Relaxed point defects in BeTe (P63mc)

Each is one defect in a periodic cell, named by the atoms that it adds and removes. Nearby atoms may have rearranged, and its site needn't be the most stable one. Unless it was free, the lattice is the bulk crystal's, which may come from another functional.

As in place of one Te atom (AsBe48Te47, charge -1), relaxed in r2SCAN+rVV10:
96
Lattice="0 0 13.1205 11.9144 6.8788 0 0 13.7575 0" pbc="T T T"
Be 3.957 2.287 0.015
Be 1.975 5.723 0.012
Be 5.953 5.731 0.003
Be 9.929 5.746 0.015
Be 0 9.175 0.002
Be 3.971 9.171 0.004
Be 7.953 9.168 0.013
Be 1.982 12.621 0.01
Be 5.96 12.609 0.003
Be 9.939 12.603 0.014
Be 7.943 16.051 0.002
Be 11.912 9.169 0.224
Te 1.971 12.644 2.449
As 0.002 2.295 2.452
Te 3.938 2.287 2.456
Te 1.965 5.704 2.451
Te 5.959 5.735 2.452
Te 9.947 5.764 2.457
Te -0.001 9.167 2.451
Te 3.972 9.171 2.454
Te 7.982 9.17 2.453
Te 5.952 12.612 2.451
Te 9.949 12.582 2.455
Te 7.943 16.051 2.452
Be 1.804 1.249 3.205
Be -0.001 4.379 3.207
Be 10.11 8.13 3.205
Be 3.962 4.581 3.262
Be 7.963 4.603 3.267
Be 1.981 7.998 3.268
Be 5.983 8.037 3.269
Be 0.001 11.47 3.263
Be 3.946 11.48 3.27
Be 7.947 11.461 3.263
Be 5.932 14.913 3.268
Be 9.93 14.876 3.267
Te 1.967 1.158 5.698
Te 3.968 4.585 5.721
Te 7.946 4.589 5.725
Te 1.983 8.016 5.725
Te 5.961 8.028 5.726
Te 9.947 8.031 5.697
Te 11.909 11.442 5.7
Te 3.963 11.468 5.728
Te 7.941 11.462 5.721
Te 5.948 14.907 5.726
Te 9.929 14.894 5.725
Te 11.913 18.343 5.722
Be 3.949 2.287 6.552
Be 1.967 5.714 6.55
Be 5.955 5.731 6.556
Be 9.934 5.752 6.552
Be -0.001 9.171 6.556
Be 3.97 9.17 6.557
Be 7.966 9.163 6.551
Be 11.913 9.17 6.569
Be 1.979 12.634 6.551
Be 5.957 12.61 6.555
Be 9.943 12.594 6.552
Be 7.943 16.049 6.553
Te 0.003 2.296 9.017
Te 3.963 2.29 9.011
Te 1.978 5.727 9.009
Te 5.958 5.732 9.01
Te 9.93 5.745 9.011
Te 0 9.172 9.01
Te 3.972 9.173 9.012
Te 7.954 9.168 9.01
Te 1.984 12.622 9.01
Te 5.958 12.611 9.01
Te 9.937 12.605 9.011
Te 7.943 16.051 9.008
Be 3.966 4.585 9.845
Be 7.947 4.589 9.845
Be 1.984 8.02 9.846
Be 5.961 8.028 9.846
Be 3.965 11.469 9.847
Be 7.945 11.462 9.845
Be 5.952 14.906 9.846
Be 9.927 14.899 9.845
Be 11.913 18.347 9.845
Be 1.975 1.153 9.876
Be -0.001 4.576 9.877
Be 9.94 8.033 9.875
Te 1.96 1.157 12.32
Te 3.966 4.581 12.293
Te 7.945 4.589 12.295
Te 1.984 8.021 12.295
Te 5.958 8.026 12.295
Te 9.947 8.038 12.318
Te 11.913 11.436 12.321
Te 3.967 11.467 12.297
Te 7.947 11.464 12.292
Te 5.951 14.907 12.296
Te 9.927 14.9 12.296
Te 11.909 18.348 12.292

As in place of one Te atom (AsBe48Te47, atomic moments summing to 0.7 μB), relaxed in r2SCAN+rVV10:
96
Lattice="0 0 13.1205 11.9144 6.8788 0 0 13.7575 0" pbc="T T T"
Be 3.953 2.288 0.008
Be 1.971 5.721 0.009
Be 5.95 5.731 -0.001
Be 9.919 5.737 0.007
Be 3.96 9.171 0.001
Be 7.943 9.163 0.011
Be 1.969 12.619 0.011
Be 5.949 12.607 0
Be 9.925 12.596 0.008
Be 7.936 16.044 0.001
Be 11.906 16.049 -0.001
Be 11.9 9.165 0.214
Te 3.933 2.29 2.446
Te 1.967 5.701 2.448
Te 5.959 5.732 2.444
Te 9.941 5.759 2.446
Te 0 9.165 2.444
Te 3.97 9.173 2.446
Te 7.976 9.167 2.449
As 11.903 9.166 2.437
Te 1.967 12.649 2.447
Te 5.953 12.613 2.445
Te 9.953 12.574 2.444
Te 7.943 16.046 2.447
Be 1.82 1.263 3.225
Be 0.023 4.38 3.223
Be 10.111 8.124 3.216
Be 3.973 4.584 3.27
Be 7.966 4.601 3.273
Be 1.988 8.002 3.274
Be 5.984 8.035 3.273
Be 0.004 11.472 3.269
Be 3.956 11.483 3.275
Be 7.956 11.461 3.27
Be 5.938 14.914 3.274
Be 9.939 14.877 3.273
Te 1.964 1.158 5.702
Te 0 4.563 5.7
Te 3.969 4.584 5.723
Te 1.979 8.016 5.723
Te 5.957 8.028 5.722
Te 9.942 8.033 5.699
Te 3.959 11.471 5.723
Te 7.939 11.459 5.722
Te 5.945 14.903 5.723
Te 9.927 14.892 5.721
Te 7.944 18.341 5.723
Te 11.906 18.344 5.721
Be 3.945 2.286 6.555
Be 1.967 5.714 6.554
Be 5.952 5.731 6.554
Be 9.923 5.75 6.553
Be 3.963 9.17 6.553
Be 7.955 9.16 6.554
Be 11.903 9.168 6.578
Be 1.969 12.629 6.553
Be 5.951 12.607 6.556
Be 9.936 12.591 6.552
Be 7.936 16.044 6.553
Be 11.908 16.049 6.555
Te 0 2.293 9.02
Te 3.965 2.292 9.008
Te 1.982 5.726 9.005
Te 5.957 5.731 9.002
Te 9.928 5.737 9.006
Te 0.002 9.17 9.003
Te 3.97 9.173 9.002
Te 7.947 9.167 9.007
Te 1.983 12.618 9.005
Te 5.958 12.611 9.004
Te 9.935 12.605 9.005
Te 7.943 16.047 9.002
Be 3.972 4.586 9.841
Be 1.987 8.021 9.84
Be 5.959 8.026 9.839
Be 0 11.467 9.838
Be 3.969 11.469 9.84
Be 7.947 11.462 9.839
Be 5.954 14.906 9.84
Be 9.931 14.899 9.839
Be 7.945 18.343 9.839
Be 1.981 1.152 9.868
Be 0.004 4.579 9.869
Be 9.936 8.028 9.866
Te 1.961 1.156 12.309
Te 3.967 4.584 12.286
Te 1.979 8.019 12.287
Te 5.951 8.028 12.286
Te 9.941 8.033 12.307
Te 11.909 11.438 12.31
Te 3.959 11.469 12.287
Te 7.936 11.459 12.283
Te 5.948 14.902 12.287
Te 9.925 14.895 12.286
Te 7.939 18.339 12.285
Te 11.907 18.343 12.282
